Relaxed point defects in CdBe4Te5 (I-4)

Each is one defect in a periodic cell, named by the atoms that it adds and removes. Nearby atoms may have rearranged, and its site needn't be the most stable one. Unless it was free, the lattice is the bulk crystal's, which may come from another functional.

One Cd vacancy (Be20Cd4Te25, charge -2), relaxed in r2SCAN+rVV10:
49
Lattice="0 9.1561 -5.8299 9.1561 0 -5.8299 -4.578 -4.578 -8.7449" pbc="T T T"
Be 3.628 1.846 -17.549
Te 5.602 2.586 -16.239
Te 0.003 4.563 -16.054
Te 2.015 1.007 -15.874
Be 2.843 -0.982 -14.667
Be 0.907 2.791 -14.585
Cd 4.601 4.58 -14.589
Te 1.025 -1.999 -13.313
Te -1.019 1.995 -13.309
Te 4.582 -0.021 -13.13
Te -2.757 5.507 -13.079
Te 2.592 3.555 -12.944
Te 6.581 5.605 -12.941
Be 1.798 -3.754 -11.733
Be 5.534 -1.854 -11.701
Cd -0.02 -0.016 -11.683
Be 3.694 1.761 -11.661
Be 7.387 3.68 -11.677
Be -1.801 3.751 -11.737
Be 1.778 5.492 -11.667
Be 5.561 7.419 -11.585
Te 3.558 -2.593 -10.405
Te 5.616 2.573 -10.37
Te 3.566 6.591 -10.385
Te -0.009 4.595 -10.208
Te 7.34 8.228 -10.163
Te -1.996 -1.034 -10.02
Te 7.157 -1.039 -10.028
Te 1.991 1.009 -10.039
Be 2.815 -0.923 -8.762
Be -2.818 0.906 -8.779
Be 0.915 2.821 -8.75
Cd 4.579 4.586 -8.751
Be -0.981 -2.867 -8.695
Be 6.426 0.92 -8.706
Be -0.825 6.397 -8.686
Be 2.733 8.205 -8.702
Te 1.002 -2.004 -7.481
Te -1.013 1.986 -7.481
Te 8.225 1.818 -7.35
Te 4.584 -0.005 -7.284
Te 0.935 7.334 -7.331
Te 2.575 3.585 -7.108
Be 1.715 5.562 -5.888
Cd 0.003 -0.017 -5.813
Be 3.66 1.775 -5.824
Te -0.012 4.575 -4.366
Te 1.994 1.014 -4.182
Be 0.831 2.774 -2.86

One interstitial Cd atom (Be20Cd6Te25, charge +2), loosely relaxed in r2SCAN+rVV10:
51
Lattice="0 9.1561 -5.8299 9.1561 0 -5.8299 -4.578 -4.578 -8.7449" pbc="T T T"
Be 3.657 1.839 -17.428
Te 5.631 2.6 -16.219
Te 0.017 4.569 -16.078
Te 2.01 1.044 -15.842
Be 2.78 -0.839 -14.554
Be 0.919 2.828 -14.575
Cd 4.575 4.577 -14.596
Cd -4.507 4.503 -14.522
Te 1.02 -1.983 -13.309
Te -0.999 2.017 -13.32
Te 4.592 0.003 -13.13
Te 2.605 3.545 -12.951
Te 6.577 5.668 -12.998
Te -2.538 5.607 -12.942
Be 7.333 3.793 -11.762
Be 1.785 -3.651 -11.693
Be 5.497 -1.77 -11.708
Cd 0.024 0.031 -11.695
Be 3.629 1.736 -11.701
Be -1.744 3.676 -11.685
Be 1.807 5.443 -11.676
Be 5.512 7.408 -11.644
Te 3.603 -2.588 -10.433
Te 5.504 2.664 -10.379
Te 3.569 6.589 -10.427
Te 0.024 4.577 -10.219
Te 7.185 -1.002 -10.053
Te -1.922 -0.988 -9.989
Te 2.006 1.016 -10.03
Te 7.173 8.151 -10.02
Be -0.899 -2.85 -8.778
Be 2.865 -0.912 -8.827
Be -2.835 0.912 -8.772
Be 0.965 2.829 -8.759
Be -0.848 6.353 -8.759
Be 2.833 8.213 -8.766
Be 6.283 0.918 -8.706
Cd 4.564 4.692 -8.686
Te 1.119 -2.125 -7.596
Te -0.998 2.003 -7.502
Te 1.049 7.164 -7.492
Te 8.154 1.99 -7.368
Te 4.565 -0.004 -7.283
Te 2.593 3.57 -7.112
Cd 0.142 -0.233 -6.027
Be 3.697 1.809 -5.862
Be 1.829 5.51 -5.878
Cd -0.837 1.848 -4.463
Te 0.036 4.675 -4.359
Te 2.034 1.023 -4.2
Be 1.007 2.876 -2.813

One interstitial Cd atom (Be20Cd6Te25, charge +1, atomic moments summing to 0.5 μB), loosely relaxed in r2SCAN+rVV10:
51
Lattice="0 9.1561 -5.8299 9.1561 0 -5.8299 -4.578 -4.578 -8.7449" pbc="T T T"
Be 3.661 1.862 -17.444
Te 5.617 2.618 -16.217
Te 0.02 4.559 -16.066
Te 2.013 1.042 -15.846
Be 0.93 2.822 -14.573
Cd 4.586 4.598 -14.582
Be 2.795 -0.832 -14.523
Cd -4.52 4.518 -14.536
Te 1.021 -1.967 -13.302
Te -0.994 2.023 -13.316
Te 4.608 0.018 -13.113
Te 2.604 3.543 -12.952
Te -2.538 5.602 -12.958
Te 6.595 5.641 -12.977
Be 1.772 -3.642 -11.691
Be 5.507 -1.781 -11.7
Cd 0.004 0.028 -11.679
Be 3.626 1.749 -11.68
Be -1.747 3.681 -11.684
Be 7.361 3.741 -11.726
Be 1.808 5.449 -11.685
Be 5.514 7.401 -11.659
Te 3.598 -2.585 -10.438
Te 5.477 2.673 -10.377
Te 3.579 6.577 -10.43
Te 0.03 4.578 -10.225
Te 7.177 -1.042 -10.056
Te -1.953 -1.006 -10.012
Te 1.992 1.008 -10.032
Te 7.159 8.169 -10.028
Be -0.894 -2.842 -8.785
Be 2.867 -0.911 -8.822
Be -2.826 0.917 -8.792
Be 0.952 2.822 -8.762
Be -0.864 6.344 -8.762
Be 2.86 8.208 -8.776
Be 6.322 0.938 -8.731
Cd 4.54 4.669 -8.675
Te 1.117 -2.115 -7.591
Te -1 1.982 -7.552
Te 1.047 7.176 -7.503
Te 4.587 -0.002 -7.299
Te 8.149 2.016 -7.324
Te 2.567 3.566 -7.083
Cd 0.14 -0.209 -6.021
Be 3.715 1.792 -5.858
Be 1.81 5.536 -5.865
Cd -0.826 1.837 -4.454
Te 0.037 4.728 -4.354
Te 2.085 0.979 -4.218
Be 0.96 2.848 -2.853

One interstitial Be atom (Be21Cd5Te25, charge +2), loosely relaxed in r2SCAN+rVV10:
51
Lattice="0 9.1561 -5.8299 9.1561 0 -5.8299 -4.578 -4.578 -8.7449" pbc="T T T"
Be 3.662 1.792 -17.497
Te 5.565 2.622 -16.223
Te -0.017 4.622 -16.061
Te 1.997 1.073 -15.851
Be 2.81 -0.878 -14.626
Be 0.883 2.861 -14.593
Cd 4.522 4.625 -14.612
Cd 4.481 -4.381 -14.483
Te 1.027 -1.951 -13.331
Te -1.028 2.002 -13.339
Te 4.56 0.024 -13.149
Te 2.554 3.589 -12.956
Te 6.538 5.607 -12.964
Te -2.57 5.633 -12.95
Be -1.92 3.62 -11.804
Be 1.727 5.531 -11.77
Be 1.745 -3.627 -11.697
Be 5.458 -1.733 -11.669
Cd -0.021 0.011 -11.659
Be 3.64 1.794 -11.692
Be 7.372 3.695 -11.7
Be 5.582 7.433 -11.725
Te 3.532 -2.541 -10.423
Te 5.578 2.598 -10.431
Te 3.504 6.594 -10.379
Te -0.038 4.645 -10.225
Te 7.132 -0.971 -10.055
Te -2.02 -0.987 -10.032
Te 1.982 1.057 -10.049
Te 7.132 8.145 -10.023
Be -0.924 -2.768 -8.779
Be 2.785 -0.879 -8.795
Be -2.833 0.936 -8.782
Be 6.326 0.936 -8.788
Be 0.859 2.789 -8.765
Cd 4.714 4.569 -8.769
Be 1.931 5.396 -8.843
Be -1.008 6.424 -8.755
Be 2.797 8.378 -8.794
Te 0.995 -1.945 -7.515
Te -1.047 2.031 -7.499
Te 8.124 2.032 -7.539
Te 0.978 7.241 -7.492
Te 4.567 0.001 -7.313
Te 2.545 3.638 -7.145
Cd -0.029 0.029 -5.873
Be 3.743 1.732 -5.813
Be 1.717 5.545 -5.802
Te -0.035 4.606 -4.393
Te 1.97 1.093 -4.266
Be 0.914 2.86 -2.931

Te in place of one Cd atom (Be20Cd4Te26, charge +1, atomic moments summing to 0.6 μB), loosely relaxed in r2SCAN+rVV10:
50
Lattice="0 9.1561 -5.8299 9.1561 0 -5.8299 -4.578 -4.578 -8.7449" pbc="T T T"
Be 3.677 1.782 -17.488
Te 5.59 2.567 -16.195
Te -0.016 4.573 -16.027
Te 1.975 1.048 -15.863
Be 0.901 2.819 -14.556
Cd 4.569 4.567 -14.56
Be 2.757 -0.848 -14.541
Te 1.009 -1.992 -13.286
Te -1.025 1.981 -13.302
Te 4.56 -0.003 -13.101
Te 2.568 3.555 -12.928
Te 6.576 5.589 -12.943
Te -2.456 5.659 -12.765
Be 1.769 -3.655 -11.664
Be 3.636 1.769 -11.65
Be 7.381 3.664 -11.683
Be 1.775 5.484 -11.675
Be 5.526 7.393 -11.672
Be 5.446 -1.727 -11.59
Cd -0.025 -0.016 -11.63
Be -1.765 3.594 -11.632
Te 3.549 -2.589 -10.363
Te 5.573 2.592 -10.405
Te 3.599 6.566 -10.42
Te 0.012 4.541 -10.202
Te -2.025 -1.036 -9.992
Te 7.162 -1 -9.999
Te 1.981 1.009 -10.018
Te 7.158 8.149 -10.003
Te -4.198 -4.402 -9.053
Be 2.809 -0.902 -8.755
Be 6.267 0.911 -8.782
Be -0.964 6.305 -8.774
Be 2.849 8.231 -8.804
Be -0.876 -2.791 -8.723
Be -2.823 0.9 -8.736
Be 0.915 2.777 -8.709
Cd 4.565 4.573 -8.741
Te 8.004 2.159 -7.573
Te 1.092 6.959 -7.599
Te 1.042 -1.986 -7.459
Te -1.029 1.989 -7.467
Te 4.572 -0.012 -7.279
Te 2.595 3.519 -7.09
Cd 0.003 0.003 -5.831
Be 3.672 1.746 -5.8
Be 1.795 5.423 -5.809
Te -0.006 4.586 -4.388
Te 1.979 1.011 -4.172
Be 0.911 2.833 -2.921
